Relaxed structures: Al0.0625Ga0.9375N/In0.1875Al0.5Ga0.3125N on GaN(10−10)

Each layer is strained to the substrate's lattice, and an alloy is one quasirandom cell.

A superlattice of the two layers (Al18Ga40In6N64), relaxed in r2SCAN:
128
Lattice="10.362 0 0 0 6.364 0 0 0 22.1357" pbc="T T T"
N 5.846 1.589 0.833
N 0.661 1.548 0.851
Ga 3.868 1.557 0.906
Ga 9.062 1.583 0.886
N 0.72 4.813 0.879
Ga 3.816 4.807 0.942
Ga 9.129 4.774 0.95
N 5.757 4.777 1.055
Al 1.285 0.012 1.805
Ga 1.291 3.167 1.787
N 3.239 3.165 1.814
Ga 6.458 3.163 1.84
N 8.426 3.177 1.811
N 8.419 6.363 1.82
N 3.174 0.02 1.872
Ga 6.462 0.021 1.85
N 0.663 0.002 3.604
N 0.65 3.18 3.634
Ga 9.06 3.178 3.65
Ga 3.87 0.004 3.677
N 5.825 0.015 3.682
Ga 9.068 0.002 3.652
Ga 3.877 3.177 3.657
N 5.831 3.167 3.677
Ga 1.288 1.59 4.569
N 3.236 1.596 4.589
Ga 6.47 1.591 4.601
N 8.426 1.589 4.563
Ga 1.287 4.774 4.564
N 3.239 4.768 4.58
Ga 6.467 4.773 4.578
N 8.426 4.773 4.566
N 0.672 1.625 6.431
Ga 3.864 1.598 6.425
N 5.818 1.594 6.426
Ga 9.076 1.593 6.387
N 0.667 4.739 6.429
Ga 3.868 4.767 6.419
N 5.826 4.771 6.42
Ga 9.068 4.771 6.402
Ga 1.287 -0.001 7.338
Ga 6.468 0.004 7.33
N 8.428 0.013 7.297
Al 1.283 3.183 7.331
N 3.179 3.185 7.328
Ga 6.471 3.179 7.333
N 8.42 3.169 7.295
N 3.237 6.362 7.34
Ga 9.059 0.016 9.13
N 0.671 3.185 9.134
Ga 3.871 3.177 9.146
Ga 9.068 3.168 9.119
Ga 3.876 0.005 9.178
N 5.825 0.02 9.163
N 5.82 3.165 9.165
N 0.655 6.361 9.195
N 8.361 4.769 9.918
Ga 1.282 1.601 10.12
N 3.233 1.607 10.079
Ga 6.471 1.593 10.111
N 8.44 1.598 10.1
Ga 1.34 4.764 10.096
N 3.289 4.757 10.108
Ga 6.422 4.775 10.062
Ga 3.875 1.611 11.912
Al 3.865 4.763 11.907
N 5.792 4.816 11.914
In 9.079 4.759 11.888
N 0.687 1.607 12.009
N 5.832 1.557 11.966
Ga 9.066 1.596 11.961
N 0.831 4.756 11.99
N 3.178 6.339 12.669
Al 6.469 6.349 12.829
Al 1.313 0.004 12.851
N 8.352 0.079 12.901
N 8.35 3.097 12.931
Al 1.349 3.179 12.894
N 3.255 3.218 12.888
Ga 6.404 3.205 12.861
N 5.959 6.217 14.61
N 0.73 3.188 14.709
Al 3.824 3.208 14.721
Ga 9.127 3.191 14.694
N 5.71 3.338 14.671
In 3.85 6.338 14.668
Ga 9.115 6.339 14.683
N 0.76 6.356 14.706
N 8.576 1.584 15.547
Al 1.323 1.608 15.639
In 6.468 1.616 15.618
Al 6.489 4.76 15.623
N 8.415 4.758 15.649
N 3.224 1.708 15.692
N 3.133 4.653 15.685
Al 1.268 4.758 15.659
N 5.852 4.738 17.443
N 0.875 1.58 17.492
Al 3.818 1.606 17.494
N 0.683 4.78 17.495
Ga 3.873 4.765 17.469
Ga 9.058 4.769 17.51
N 5.731 1.636 17.607
In 9.121 1.573 17.551
N 3.176 3.171 18.295
N 3.251 0.02 18.434
Al 1.315 3.196 18.394
Al 6.451 3.19 18.414
Al 1.349 6.349 18.409
Ga 6.384 6.363 18.439
N 8.341 3.277 18.496
N 8.337 6.25 18.518
N 0.714 0.007 20.217
N 5.955 3.07 20.197
N 0.743 3.173 20.245
Al 3.812 0.02 20.272
N 5.702 0.127 20.253
In 3.847 3.168 20.282
Ga 9.107 3.176 20.283
Ga 9.119 6.356 20.282
Al 1.265 1.565 21.178
Al 6.48 1.58 21.163
N 8.397 1.573 21.183
Al 1.262 4.799 21.18
In 6.511 4.805 21.224
N 8.625 4.771 21.243
N 3.158 4.913 21.241
N 3.13 1.453 21.255
